Relaxed structures from a DFT study of SiMe3(NH2) adsorbed on hydroxylated α-Al2O3(0001), with 15.3 bridging OH per nm²

They can include metastable forms and reference structures, such as a clean host or a free molecule. Learned potentials proposed many of the starting structures, and made any amorphous part.

The free adsorbate (C3H11NSi), relaxed in r2SCAN+rVV10:
16
C3H11NSi
Si -0.04 -0.136 -0.047
C 0.333 0.16 1.767
H -0.535 -0.064 2.393
H 1.157 -0.469 2.111
H 0.612 1.2 1.953
C 1.494 0.237 -1.042
H 1.851 1.252 -0.852
H 1.305 0.138 -2.112
H 2.308 -0.446 -0.784
C -1.472 0.953 -0.548
H -2.381 0.686 -0.002
H -1.263 2.003 -0.333
H -1.684 0.86 -1.614
N -0.495 -1.763 -0.418
H 0.195 -2.496 -0.368
H -1.386 -2.115 -0.104

A slab (Al49C3H32NO84Si), relaxed in r2SCAN+rVV10 with the first 35 atoms held:
170
Lattice="12.5758 0 0 -6.2879 10.891 0 0 0 28" pbc="T T F"
Al 0.001 0 5
Al 8.085 1.556 5
Al 3.594 3.112 5
Al -0.897 4.668 5
Al 7.187 6.224 5
Al 2.696 7.78 5
Al -1.796 9.335 5
O 11.002 0.59 5.137
O 1.299 1.069 5.137
O 3.871 1.453 5.137
O 6.511 2.146 5.137
O 9.383 2.625 5.137
O -0.621 3.009 5.137
O 2.019 3.702 5.137
O 4.892 4.181 5.137
O 7.464 4.565 5.137
O -2.472 5.258 5.137
O 0.401 5.737 5.137
O 2.972 6.121 5.137
O 5.612 6.814 5.137
O -4.091 7.293 5.137
O -1.519 7.677 5.137
O 1.121 8.369 5.137
O 3.994 8.848 5.137
O 6.565 9.233 5.137
O -3.37 9.925 5.137
O -0.498 10.404 5.137
O 2.074 10.789 5.137
Al 5.391 1.038 6.002
Al 0.899 2.594 6.002
Al 8.984 4.149 6.002
Al 4.492 5.705 6.002
Al 0.001 7.261 6.002
Al -4.49 8.817 6.002
Al 3.594 10.373 6.002
Al 2.695 0.52 6.281
Al 10.78 2.075 6.281
Al 6.289 3.631 6.282
Al 1.797 5.187 6.281
Al -2.694 6.742 6.281
Al 5.391 8.299 6.281
Al 0.899 9.854 6.28
O 4.274 0.066 7.282
O 6.788 0.56 7.278
O 9.597 0.933 7.278
O -0.217 1.622 7.279
O 2.298 2.115 7.277
O 5.106 2.488 7.28
O 7.868 3.177 7.282
O 10.381 3.671 7.278
O 0.614 4.045 7.278
O 3.378 4.734 7.28
O 5.891 5.227 7.279
O 8.699 5.601 7.28
O -1.114 6.289 7.281
O 1.399 6.782 7.278
O 4.209 7.156 7.279
O 6.971 7.844 7.282
O -3.092 8.338 7.279
O -0.283 8.712 7.278
O 2.479 9.4 7.28
O 4.993 9.894 7.278
O -4.774 10.267 7.279
Al -1.795 9.334 8.147
Al 0.002 0 8.151
Al 8.086 1.554 8.151
Al 3.593 3.112 8.152
Al -0.897 4.666 8.151
Al 7.188 6.222 8.152
Al 2.698 7.778 8.151
Al 5.386 1.039 8.611
Al 0.896 2.594 8.611
Al 8.98 4.15 8.612
Al 4.49 5.705 8.613
Al -0.001 7.26 8.61
Al -4.494 8.818 8.613
Al 3.592 10.373 8.611
O 8.361 0.121 9.462
O 11.185 0.477 9.466
O 1.109 0.961 9.457
O 3.867 1.675 9.468
O 6.692 2.033 9.472
O 9.196 2.52 9.466
O -0.623 3.233 9.463
O 2.204 3.593 9.462
O 4.706 4.076 9.467
O 7.462 4.789 9.466
O -2.289 5.146 9.469
O 0.214 5.632 9.466
O 2.971 6.344 9.464
O 5.797 6.701 9.47
O 8.299 7.189 9.468
O -1.521 7.899 9.462
O 1.306 8.256 9.467
O 3.808 8.743 9.466
O 6.565 9.455 9.467
O -3.188 9.812 9.474
O -0.681 10.297 9.461
Al 2.687 0.517 10.394
Al 10.781 2.073 10.386
Al 6.289 3.63 10.388
Al 1.798 5.184 10.385
Al -2.694 6.741 10.386
Al 5.391 8.298 10.389
Al 0.904 9.852 10.383
Al 12.555 0.02 10.721
Al 8.063 1.577 10.723
Al 3.569 3.124 10.725
Al -0.921 4.687 10.723
Al 7.165 6.246 10.725
Al 2.674 7.798 10.723
Al -1.81 9.348 10.711
O 6.942 0.44 11.611
H 4.836 0.615 11.619
O 9.604 1.099 11.567
O -0.424 1.545 11.622
O 2.425 2.003 11.579
H 0.331 2.159 11.633
O 5.111 2.659 11.576
O 7.662 3.097 11.629
O -2.046 3.555 11.61
O 0.621 4.214 11.57
O 3.172 4.651 11.626
O 6.042 5.111 11.616
H 3.924 5.268 11.646
O 8.707 5.771 11.57
O -1.32 6.211 11.628
O 1.55 6.665 11.61
H -0.563 6.821 11.647
O 4.215 7.321 11.569
O 6.764 7.767 11.632
O -2.933 8.228 11.619
O -0.271 8.876 11.565
O 2.275 9.32 11.627
O 5.14 9.779 11.609
H 3.03 9.933 11.649
O -4.774 10.455 11.592
O -2.194 10.877 11.61
H 8.417 3.709 11.652
H 7.513 8.387 11.663
H 7.349 0.148 12.431
H -1.647 3.266 12.434
H 6.446 4.823 12.438
H 1.944 6.38 12.438
H -2.517 7.921 12.428
H 5.539 9.501 12.437
H 9.771 1.356 12.473
H 2.597 1.755 12.494
H 5.253 2.963 12.473
H 0.786 4.472 12.476
H 8.874 6.03 12.475
H 4.383 7.579 12.474
H -0.099 9.136 12.469
H -4.654 10.802 12.483
H -2.833 10.859 13.397
H 5.868 1.377 13.796
H 3.38 3.524 13.858
N 2.954 0.339 14.209
H -3.838 10.491 14.677
C 5.661 1.306 14.868
C 3.263 3.205 14.898
H 2.2 3.302 15.142
H 6.041 0.338 15.208
Si 3.829 1.451 15.223
H 6.24 2.085 15.371
H 3.81 3.915 15.525
C 3.46 1.029 17.006
H 2.384 1.056 17.202
H 3.823 0.032 17.266
H 3.931 1.742 17.687

A slab (Al49C3H32NO84Si), relaxed in r2SCAN+rVV10 with the first 35 atoms held:
170
Lattice="12.5758 0 0 -6.2879 10.891 0 0 0 28" pbc="T T F"
Al 0.001 0 5
Al 8.085 1.556 5
Al 3.594 3.112 5
Al -0.897 4.668 5
Al 7.187 6.224 5
Al 2.696 7.78 5
Al -1.796 9.335 5
O 11.002 0.59 5.137
O 1.299 1.069 5.137
O 3.871 1.453 5.137
O 6.511 2.146 5.137
O 9.383 2.625 5.137
O -0.621 3.009 5.137
O 2.019 3.702 5.137
O 4.892 4.181 5.137
O 7.464 4.565 5.137
O -2.472 5.258 5.137
O 0.401 5.737 5.137
O 2.972 6.121 5.137
O 5.612 6.814 5.137
O -4.091 7.293 5.137
O -1.519 7.677 5.137
O 1.121 8.369 5.137
O 3.994 8.848 5.137
O 6.565 9.233 5.137
O -3.37 9.925 5.137
O -0.498 10.404 5.137
O 2.074 10.789 5.137
Al 5.391 1.038 6.002
Al 0.899 2.594 6.002
Al 8.984 4.149 6.002
Al 4.492 5.705 6.002
Al 0.001 7.261 6.002
Al -4.49 8.817 6.002
Al 3.594 10.373 6.002
Al 2.696 0.52 6.281
Al 10.78 2.075 6.281
Al 6.289 3.631 6.281
Al 1.797 5.187 6.282
Al -2.694 6.742 6.281
Al 5.39 8.298 6.282
Al 0.899 9.854 6.281
O 4.276 0.066 7.281
O 6.789 0.559 7.279
O 9.598 0.933 7.28
O -0.216 1.62 7.279
O 2.298 2.114 7.278
O 5.107 2.489 7.28
O 7.868 3.177 7.281
O 10.38 3.671 7.276
O 0.615 4.044 7.278
O 3.377 4.733 7.281
O 5.89 5.227 7.279
O 8.699 5.601 7.279
O -1.116 6.289 7.279
O 1.399 6.783 7.278
O 4.208 7.156 7.28
O 6.97 7.845 7.282
O -3.092 8.339 7.279
O -0.283 8.712 7.279
O 2.479 9.4 7.281
O 4.992 9.894 7.279
O -4.774 10.268 7.28
Al 0.001 -0.001 8.151
Al 8.086 1.554 8.151
Al 3.594 3.11 8.152
Al -0.898 4.667 8.15
Al 7.187 6.222 8.151
Al 2.695 7.777 8.153
Al -1.794 9.334 8.151
Al 5.388 1.038 8.611
Al 0.895 2.596 8.611
Al 8.981 4.15 8.611
Al 4.487 5.706 8.613
Al -0.002 7.26 8.611
Al -4.494 8.818 8.612
Al 3.591 10.372 8.612
O 8.361 0.12 9.465
O 11.186 0.477 9.47
O 1.113 0.967 9.468
O 3.871 1.676 9.466
O 6.695 2.033 9.469
O 9.195 2.52 9.466
O -0.63 3.228 9.452
O 2.208 3.587 9.467
O 4.707 4.077 9.469
O 7.463 4.789 9.464
O -2.291 5.145 9.469
O 0.21 5.63 9.456
O 2.969 6.342 9.466
O 5.796 6.702 9.47
O 8.299 7.189 9.467
O -1.52 7.901 9.465
O 1.303 8.257 9.469
O 3.807 8.743 9.468
O 6.565 9.457 9.465
O -3.187 9.814 9.469
O -0.684 10.3 9.467
Al 2.697 0.52 10.383
Al 10.779 2.075 10.384
Al 6.292 3.63 10.385
Al 1.787 5.178 10.394
Al -2.693 6.739 10.386
Al 5.391 8.299 10.387
Al 0.901 9.851 10.387
Al 12.555 0.024 10.723
Al 8.063 1.575 10.722
Al 3.573 3.136 10.724
Al -0.913 4.683 10.721
Al 7.164 6.245 10.722
Al 2.673 7.794 10.725
Al -1.819 9.354 10.721
O 0.622 4.212 11.541
O 6.942 0.442 11.615
H 4.829 0.597 11.643
O 9.604 1.1 11.569
O -0.42 1.548 11.629
O 2.461 1.998 11.628
H 0.322 2.178 11.634
O 5.117 2.654 11.568
O 7.664 3.097 11.63
O -2.046 3.555 11.608
O 3.179 4.657 11.637
O 6.044 5.11 11.614
H 3.927 5.278 11.641
O 8.704 5.77 11.575
O -1.32 6.21 11.624
O 1.534 6.668 11.591
H -0.558 6.815 11.63
O 4.215 7.323 11.571
O 6.765 7.766 11.63
O -2.942 8.222 11.614
H 7.518 8.38 11.65
O -0.281 8.885 11.579
O 2.273 9.317 11.63
O 5.145 9.78 11.614
O -4.766 10.438 11.569
O -2.216 10.878 11.63
H 8.419 3.71 11.652
H 3.027 9.931 11.651
H 7.353 0.153 12.434
H 2.908 1.677 12.415
H -1.647 3.273 12.435
H 6.455 4.819 12.432
H 1.852 6.367 12.444
H -2.533 7.935 12.433
H 5.55 9.489 12.434
H 9.768 1.374 12.471
H 5.295 2.916 12.471
H 0.797 4.369 12.487
H 8.855 6.053 12.476
H 4.376 7.593 12.475
H -0.133 9.196 12.472
H -4.601 10.709 12.471
H 0.301 7.324 13.776
H -1.708 5.125 13.924
H 2.263 4.627 14.07
N 1.303 4.391 14.286
H 1.228 3.385 14.36
C 0.603 7.158 14.813
H 1.653 7.448 14.907
C -1.456 4.882 14.961
H -1.605 3.808 15.113
Si 0.307 5.385 15.31
H 0.025 7.832 15.451
H -2.158 5.4 15.619
C 0.684 5.165 17.13
H 0.544 4.127 17.441
H 1.717 5.441 17.357
H 0.031 5.785 17.751

A slab (Al49C3H32NO84Si), relaxed in r2SCAN+rVV10 with the first 35 atoms held:
170
Lattice="12.5758 0 0 -6.2879 10.891 0 0 0 28" pbc="T T F"
Al 0.001 0 5
Al 8.085 1.556 5
Al 3.594 3.112 5
Al -0.897 4.668 5
Al 7.187 6.224 5
Al 2.696 7.78 5
Al -1.796 9.335 5
O 11.002 0.59 5.137
O 1.299 1.069 5.137
O 3.871 1.453 5.137
O 6.511 2.146 5.137
O 9.383 2.625 5.137
O -0.621 3.009 5.137
O 2.019 3.702 5.137
O 4.892 4.181 5.137
O 7.464 4.565 5.137
O -2.472 5.258 5.137
O 0.401 5.737 5.137
O 2.972 6.121 5.137
O 5.612 6.814 5.137
O -4.091 7.293 5.137
O -1.519 7.677 5.137
O 1.121 8.369 5.137
O 3.994 8.848 5.137
O 6.565 9.233 5.137
O -3.37 9.925 5.137
O -0.498 10.404 5.137
O 2.074 10.789 5.137
Al 5.391 1.038 6.002
Al 0.899 2.594 6.002
Al 8.984 4.149 6.002
Al 4.492 5.705 6.002
Al 0.001 7.261 6.002
Al -4.49 8.817 6.002
Al 3.594 10.373 6.002
Al 2.695 0.519 6.281
Al 10.78 2.075 6.281
Al 6.289 3.631 6.281
Al 1.797 5.187 6.281
Al -2.694 6.742 6.281
Al 5.391 8.299 6.281
Al 0.899 9.854 6.28
O 4.274 0.066 7.281
O 6.788 0.56 7.278
O 9.597 0.933 7.279
O -0.217 1.622 7.279
O 2.298 2.115 7.277
O 5.106 2.489 7.28
O 7.867 3.177 7.282
O 10.381 3.671 7.278
O 0.614 4.045 7.278
O 3.378 4.734 7.28
O 5.891 5.227 7.279
O 8.699 5.601 7.28
O -1.114 6.289 7.281
O 1.399 6.782 7.279
O 4.209 7.156 7.28
O 6.97 7.844 7.282
O -3.092 8.338 7.279
O -0.283 8.712 7.278
O 2.479 9.4 7.281
O 4.992 9.894 7.278
O -4.774 10.267 7.278
Al -1.795 9.334 8.147
Al 0.001 0 8.151
Al 8.086 1.554 8.151
Al 3.593 3.112 8.152
Al -0.897 4.666 8.151
Al 7.188 6.222 8.152
Al 2.697 7.778 8.151
Al 5.385 1.039 8.611
Al 0.896 2.594 8.611
Al 8.98 4.15 8.612
Al 4.49 5.705 8.612
Al -0.001 7.26 8.61
Al -4.495 8.818 8.613
Al 3.591 10.373 8.611
O 8.36 0.121 9.463
O 11.184 0.477 9.466
O 1.108 0.96 9.456
O 3.867 1.675 9.468
O 6.691 2.033 9.472
O 9.195 2.521 9.466
O -0.623 3.234 9.463
O 2.204 3.593 9.462
O 4.706 4.076 9.467
O 7.462 4.789 9.466
O -2.289 5.146 9.469
O 0.214 5.632 9.467
O 2.971 6.344 9.464
O 5.796 6.701 9.47
O 8.299 7.189 9.468
O -1.521 7.899 9.462
O 1.306 8.256 9.467
O 3.807 8.743 9.466
O 6.564 9.454 9.466
O -3.188 9.812 9.473
O -0.681 10.297 9.462
Al 2.686 0.516 10.392
Al 10.78 2.073 10.385
Al 6.289 3.631 10.388
Al 1.798 5.183 10.385
Al -2.694 6.742 10.386
Al 5.391 8.298 10.389
Al 0.904 9.852 10.384
Al 12.555 0.019 10.722
Al 8.062 1.577 10.723
Al 3.569 3.124 10.724
Al -0.921 4.688 10.723
Al 7.164 6.247 10.725
Al 2.674 7.798 10.723
Al -1.81 9.35 10.712
O 6.941 0.441 11.613
H 4.836 0.618 11.621
O 9.603 1.1 11.568
O -0.425 1.545 11.621
O 2.423 2.003 11.575
H 0.33 2.158 11.632
O 5.111 2.659 11.576
O 7.661 3.098 11.63
O -2.046 3.556 11.61
O 0.62 4.215 11.57
O 3.172 4.65 11.627
O 6.042 5.111 11.615
H 3.925 5.266 11.647
O 8.707 5.772 11.57
O -1.32 6.211 11.628
O 1.55 6.665 11.611
H -0.563 6.822 11.646
O 4.215 7.321 11.569
O 6.763 7.768 11.632
O -2.932 8.228 11.62
O -0.272 8.877 11.565
O 2.274 9.321 11.628
O 5.139 9.779 11.61
H 3.029 9.933 11.649
O -4.775 10.453 11.588
O -2.195 10.879 11.611
H 8.417 3.71 11.651
H 7.511 8.389 11.661
H 7.347 0.152 12.434
H -1.647 3.266 12.434
H 6.446 4.822 12.437
H 1.944 6.38 12.438
H -2.514 7.92 12.428
H 5.538 9.502 12.437
H 9.771 1.358 12.474
H 2.591 1.752 12.488
H 5.255 2.958 12.474
H 0.786 4.473 12.477
H 8.873 6.032 12.475
H 4.383 7.581 12.474
H -0.099 9.136 12.47
H -4.649 10.786 12.486
H -2.852 10.813 13.394
H 3.222 3.486 13.845
H 5.762 1.404 13.894
N 2.9 0.253 14.201
H -3.85 10.368 14.655
C 3.024 3.144 14.865
C 5.518 1.378 14.961
H 1.94 3.173 15.009
Si 3.667 1.424 15.234
H 5.945 0.457 15.366
H 6.026 2.219 15.441
H 3.469 3.875 15.547
C 3.234 1 17.002
H 2.15 0.978 17.143
H 3.629 0.023 17.289
H 3.637 1.74 17.698

A slab (Al49C3H32NO84Si), relaxed in r2SCAN+rVV10 with the first 35 atoms held:
170
Lattice="12.5758 0 0 -6.2879 10.891 0 0 0 28" pbc="T T F"
Al 0.001 0 5
Al 8.085 1.556 5
Al 3.594 3.112 5
Al -0.897 4.668 5
Al 7.187 6.224 5
Al 2.696 7.78 5
Al -1.796 9.335 5
O 11.002 0.59 5.137
O 1.299 1.069 5.137
O 3.871 1.453 5.137
O 6.511 2.146 5.137
O 9.383 2.625 5.137
O -0.621 3.009 5.137
O 2.019 3.702 5.137
O 4.892 4.181 5.137
O 7.464 4.565 5.137
O -2.472 5.258 5.137
O 0.401 5.737 5.137
O 2.972 6.121 5.137
O 5.612 6.814 5.137
O -4.091 7.293 5.137
O -1.519 7.677 5.137
O 1.121 8.369 5.137
O 3.994 8.848 5.137
O 6.565 9.233 5.137
O -3.37 9.925 5.137
O -0.498 10.404 5.137
O 2.074 10.789 5.137
Al 5.391 1.038 6.002
Al 0.899 2.594 6.002
Al 8.984 4.149 6.002
Al 4.492 5.705 6.002
Al 0.001 7.261 6.002
Al -4.49 8.817 6.002
Al 3.594 10.373 6.002
Al 2.695 0.519 6.28
Al 10.78 2.075 6.281
Al 6.289 3.631 6.281
Al 1.797 5.187 6.281
Al -2.694 6.742 6.281
Al 5.39 8.298 6.281
Al 0.899 9.854 6.281
O 4.275 0.066 7.281
O 6.789 0.559 7.279
O 9.597 0.932 7.28
O -0.216 1.622 7.28
O 2.298 2.115 7.278
O 5.106 2.489 7.279
O 7.868 3.177 7.281
O 10.382 3.67 7.278
O 0.615 4.045 7.279
O 3.377 4.733 7.281
O 5.89 5.227 7.278
O 8.699 5.601 7.279
O -1.114 6.289 7.279
O 1.399 6.783 7.279
O 4.208 7.156 7.28
O 6.97 7.845 7.282
O -3.093 8.339 7.277
O -0.283 8.712 7.277
O 2.479 9.401 7.281
O 4.993 9.894 7.279
O -4.775 10.268 7.279
Al 0.001 0 8.149
Al -1.795 9.333 8.145
Al 8.086 1.554 8.153
Al 3.595 3.111 8.151
Al -0.898 4.667 8.151
Al 7.188 6.222 8.152
Al 2.696 7.778 8.152
Al 5.388 1.037 8.611
Al 0.896 2.596 8.611
Al 8.981 4.15 8.612
Al 4.489 5.707 8.612
Al -0.002 7.261 8.612
Al -4.494 8.816 8.611
Al 3.589 10.373 8.613
O 8.359 0.12 9.466
O 11.186 0.478 9.467
O 1.112 0.967 9.465
O 3.869 1.676 9.465
O 6.693 2.033 9.47
O 9.196 2.52 9.467
O -0.623 3.232 9.464
O 2.204 3.59 9.469
O 4.706 4.077 9.467
O 7.461 4.788 9.462
O -2.287 5.145 9.466
O 0.215 5.631 9.466
O 2.971 6.344 9.465
O 5.796 6.702 9.47
O 8.298 7.188 9.466
O -1.525 7.898 9.457
O 1.304 8.257 9.469
O 3.807 8.744 9.466
O 6.566 9.457 9.467
O -3.19 9.815 9.469
O -0.685 10.297 9.464
Al 2.693 0.52 10.382
Al 10.779 2.074 10.388
Al 6.291 3.63 10.388
Al 1.798 5.186 10.389
Al -2.694 6.739 10.394
Al 5.39 8.297 10.387
Al 0.899 9.851 10.396
Al 12.553 0.02 10.718
Al 8.062 1.575 10.726
Al 3.573 3.135 10.721
Al -0.92 4.688 10.722
Al 7.168 6.244 10.723
Al 2.673 7.8 10.724
Al -1.815 9.345 10.707
O 6.935 0.444 11.613
H 4.835 0.599 11.634
O 9.604 1.099 11.568
O -0.422 1.541 11.628
O 2.45 2 11.612
H 0.325 2.163 11.648
O 5.112 2.656 11.571
O 7.662 3.098 11.628
O -2.045 3.555 11.608
H 8.415 3.713 11.648
O 0.621 4.209 11.568
O 3.171 4.654 11.63
O 6.043 5.113 11.614
O 8.708 5.765 11.562
O -1.321 6.207 11.627
O 1.548 6.667 11.609
O 4.216 7.323 11.569
O 6.767 7.77 11.628
O -2.939 8.227 11.607
H 7.519 8.387 11.641
O -0.28 8.879 11.561
O 2.274 9.321 11.63
O 5.14 9.78 11.608
H 3.028 9.936 11.649
O -4.77 10.449 11.587
O -2.211 10.878 11.617
H 3.922 5.271 11.652
H -0.573 6.826 11.655
H 7.322 0.144 12.439
H 2.847 1.73 12.444
H -1.657 3.274 12.44
H 6.446 4.831 12.439
H 1.935 6.387 12.442
H 5.527 9.498 12.44
H 9.775 1.35 12.475
H 5.278 2.931 12.473
H 0.785 4.472 12.474
H 8.886 5.997 12.474
H 4.38 7.581 12.476
H -2.555 7.972 12.452
H -0.167 9.077 12.492
H -4.665 10.808 12.468
H -2.418 10.073 13.407
H 8.028 7.362 13.757
N -2.26 9.685 14.336
H -5.552 10.027 14.261
H -3.072 6.693 14.515
C -3.97 7.296 14.684
H -1.599 10.271 14.826
Si -3.53 9.01 15.296
C -5.114 10.018 15.264
H 7.984 6.773 15.416
H 1.339 0.165 15.565
H 6.709 9.593 15.934
C -2.87 8.927 17.042
H -1.96 8.324 17.089
H -2.633 9.921 17.428
H -3.6 8.479 17.72
